Relaxed structures: Pnma Ir2Si(010) on F-43m ZnS(110)

1 cell of Ir2Si(010) on 2 of ZnS(110), with [100] along [001]; the film is strained by +2.0% and −0.7% in the plane and −0.5% along its normal. The learned potential PET-MAD placed the film on the substrate, for up to three pairs of terminations. DFT then relaxed up to 6 Å on each side of the interface, with the rest of the substrate held and the rest of the film rigid, and the same atoms of each slab alone.

The strained slab of Pnma Ir2Si(010) alone (24 Ir and 12 Si atoms), relaxed in r2SCAN+rVV10:
36
Lattice="0 5.3705 0 -7.595 0 0 0 0 23.04" pbc="T T F"
Si -4.151 2.309 6.533
Si -1.708 4.994 6.533
Ir -1.578 2.039 6.641
Ir -4.281 4.724 6.642
Ir -6.339 1.294 6.659
Ir -7.115 3.979 6.659
Si -5.614 0.054 8.538
Ir -3.286 1.103 8.537
Si -0.245 2.739 8.537
Ir -2.572 3.789 8.537
Ir -0.521 0.333 8.597
Ir -5.337 3.018 8.598
Ir -6.338 1.345 10.517
Ir -1.594 2.103 10.531
Si -4.033 2.357 10.533
Ir -7.116 4.031 10.517
Ir -4.263 4.788 10.53
Si -1.825 5.042 10.534
Si -5.605 0.113 12.495
Ir -0.496 0.344 12.505
Ir -3.29 1.095 12.52
Si -0.252 2.8 12.498
Ir -5.365 3.03 12.502
Ir -2.567 3.78 12.525
Ir -1.524 2.119 14.447
Ir -4.336 4.803 14.448
Ir -6.397 1.347 14.466
Si -4.07 2.373 14.507
Ir -7.058 4.033 14.47
Si -1.792 5.06 14.507
Ir -0.474 0.381 16.401
Ir -3.317 1.124 16.371
Ir -5.386 3.068 16.403
Ir -2.54 3.81 16.372
Si -5.537 0.149 16.492
Si -0.322 2.831 16.49
